Relaxed structures from a DFT study of atomic Cl adsorbed on bare monoclinic ZrO2(-111)

They can include metastable forms and reference structures, such as a clean host or a free molecule. Learned potentials proposed many of the starting structures, and made any amorphous part.

A slab (ClO72Zr36, net moment 1 μB), relaxed in r2SCAN+rVV10 with the first 36 atoms held:
109
Lattice="11.9703 0 0 -4.9808 11.1149 0 0 0 26" pbc="T T F"
O 8.003 3.232 5
O 2.352 6.937 5
O -3.298 10.642 5
O 10.682 0.442 5.446
O 5.032 4.147 5.446
O -0.619 7.852 5.446
O 4.436 0.532 5.537
O -1.214 4.237 5.537
O 5.106 7.942 5.537
O 8.232 0.659 5.926
Zr 9.528 2.347 5.899
O 2.582 4.364 5.926
Zr 3.877 6.052 5.899
O -3.069 8.069 5.926
Zr -1.773 9.757 5.899
O 1.8 2.027 6.142
O 8.12 5.732 6.142
O 2.47 9.437 6.142
Zr 3.832 2.599 6.155
Zr -1.819 6.304 6.155
Zr 4.501 10.009 6.155
Zr 6.307 0.128 6.431
Zr 0.589 0.353 6.428
Zr 0.657 3.833 6.431
Zr 6.909 4.058 6.428
Zr 6.976 7.538 6.431
Zr 1.258 7.763 6.428
O 5.876 2.143 6.948
O 0.226 5.848 6.948
O 6.546 9.553 6.948
O -0.562 2.257 7.149
O 5.758 5.962 7.149
O 0.108 9.667 7.149
O 8.593 3.098 7.498
O 2.943 6.803 7.498
O -2.708 10.508 7.498
O 3.78 2.961 8.14
O -1.878 6.671 8.143
O 4.446 10.379 8.127
O 6.691 0.215 8.511
O 1.047 3.928 8.511
O 7.37 7.619 8.512
O 0.235 0.304 8.74
O 6.571 4.016 8.738
O 0.916 7.721 8.735
Zr 5.541 2.068 9.049
Zr -0.115 5.783 9.044
Zr 6.226 9.474 9.056
O 4.247 0.478 9.212
O -1.403 4.181 9.183
O 4.923 7.873 9.17
Zr -0.266 2.297 9.3
Zr 6.047 5.999 9.288
Zr 0.375 9.716 9.307
Zr 8.623 3.618 9.521
Zr 2.977 7.301 9.487
Zr -2.706 11.011 9.521
O 9.756 1.723 9.64
O 4.093 5.428 9.609
O -1.562 9.137 9.593
Zr 8.457 0.139 9.731
Zr 2.792 3.829 9.761
Zr -2.859 7.559 9.785
O 1.791 1.895 10.065
O 8.107 5.605 10.09
O 2.449 9.295 10.072
O 7.301 1.984 10.296
O 1.65 5.7 10.298
O -3.999 9.387 10.3
O 5.159 10.274 10.635
O 4.588 2.954 10.672
O -1.074 6.662 10.669
O -0.204 2.912 11.289
O 6.08 6.532 11.309
O 0.44 10.222 11.337
O 3.27 7.369 11.632
O -2.353 11.047 11.646
O 8.914 3.651 11.656
O 8.118 0.048 11.848
O 2.471 3.78 11.855
O -3.193 7.49 11.901
O 0.142 0.226 12.239
Zr 2.195 9.204 12.248
Zr 1.423 1.837 12.396
Zr 7.7 2.049 12.379
Zr 7.781 5.554 12.375
Zr 2.06 5.781 12.373
Zr -3.589 9.516 12.481
Zr 4.535 3.352 12.639
Zr -1.1 7.009 12.645
Zr 5.197 10.744 12.599
O 6.562 3.851 12.67
O 0.964 7.63 12.752
Zr -1.177 3.579 12.888
O 0.16 5.26 12.907
Zr 5.173 7.287 12.913
O 6.449 9.007 12.928
Zr -0.632 10.995 12.899
O 5.834 1.43 12.987
O -1.506 8.996 13.085
O 9.575 1.662 13.238
O 3.936 5.386 13.249
O 3.378 1.819 13.256
O 3.978 9.16 13.323
O -2.32 5.454 13.35
O 0.308 2.635 13.8
O 6.675 6.379 13.802
O 1.036 10.091 13.897
Cl -3.099 10.795 14.655

A slab (ClO72Zr36, net moment 1 μB), relaxed in r2SCAN+rVV10 with the first 36 atoms held:
109
Lattice="11.9703 0 0 -4.9808 11.1149 0 0 0 26" pbc="T T F"
O 8.003 3.232 5
O 2.352 6.937 5
O -3.298 10.642 5
O 10.682 0.442 5.446
O 5.032 4.147 5.446
O -0.619 7.852 5.446
O 4.436 0.532 5.537
O -1.214 4.237 5.537
O 5.106 7.942 5.537
O 8.232 0.659 5.926
Zr 9.528 2.347 5.899
O 2.582 4.364 5.926
Zr 3.877 6.052 5.899
O -3.069 8.069 5.926
Zr -1.773 9.757 5.899
O 1.8 2.027 6.142
O 8.12 5.732 6.142
O 2.47 9.437 6.142
Zr 3.832 2.599 6.155
Zr -1.819 6.304 6.155
Zr 4.501 10.009 6.155
Zr 6.307 0.128 6.431
Zr 0.589 0.353 6.428
Zr 0.657 3.833 6.431
Zr 6.909 4.058 6.428
Zr 6.976 7.538 6.431
Zr 1.258 7.763 6.428
O 5.876 2.143 6.948
O 0.226 5.848 6.948
O 6.546 9.553 6.948
O -0.562 2.257 7.149
O 5.758 5.962 7.149
O 0.108 9.667 7.149
O 8.593 3.098 7.498
O 2.943 6.803 7.498
O -2.708 10.508 7.498
O 3.771 2.948 8.14
O -1.885 6.64 8.134
O 4.439 10.349 8.144
O 6.692 0.207 8.516
O 1.039 3.905 8.514
O 7.355 7.627 8.506
O 0.246 0.303 8.734
O 6.563 4.004 8.735
O 0.914 7.713 8.732
Zr 5.537 2.069 9.052
Zr -0.099 5.772 9.06
Zr 6.203 9.473 9.052
O 4.26 0.47 9.231
O 4.919 7.882 9.237
Zr -0.283 2.28 9.298
O -1.386 4.174 9.273
Zr 6.05 5.995 9.286
Zr 0.394 9.693 9.292
Zr 8.613 3.598 9.509
Zr 2.957 7.292 9.536
Zr -2.682 11.006 9.499
O 9.72 1.715 9.561
O 4.101 5.425 9.595
O -1.576 9.148 9.563
Zr -2.854 7.543 9.748
Zr 8.447 0.117 9.766
Zr 2.801 3.85 9.763
O 1.789 1.887 10.085
O 8.107 5.59 10.067
O 2.451 9.285 10.088
O 7.296 1.973 10.304
O 1.659 5.677 10.289
O -4.007 9.39 10.301
O -1.075 6.749 10.619
O 4.572 2.954 10.669
O 5.256 10.386 10.677
O -0.305 2.603 11.346
O 6.087 6.51 11.301
O 0.391 10.122 11.333
O -2.42 11.053 11.646
O 8.911 3.625 11.654
O 3.196 7.313 11.7
O 8.104 0.026 11.866
O 2.45 3.724 11.856
O -3.179 7.455 11.857
Zr 1.497 1.778 12.306
Zr 7.676 2.038 12.386
Zr 7.74 5.547 12.382
Zr 2.095 9.2 12.396
Zr -3.619 9.471 12.389
O -0.018 5.151 12.461
Zr 2.013 5.71 12.483
Zr -1.144 6.969 12.614
Zr 4.519 3.293 12.655
O 6.561 3.853 12.663
Zr 5.183 10.705 12.663
O 0.249 0.186 12.791
Zr -1.253 3.571 12.841
O 0.879 7.497 12.806
O 5.765 1.51 12.885
Zr 5.126 7.239 12.892
O 6.428 8.949 12.851
Zr -0.513 10.924 12.931
O 4.041 5.336 13.152
O 9.552 1.65 13.279
O 3.311 1.715 13.344
O -1.755 9.085 13.269
O -2.341 5.442 13.373
O 3.985 9.148 13.35
O 6.672 6.386 13.8
O 1.016 10.058 13.819
O 0.349 2.698 13.868
Cl 1.61 4.57 14.829
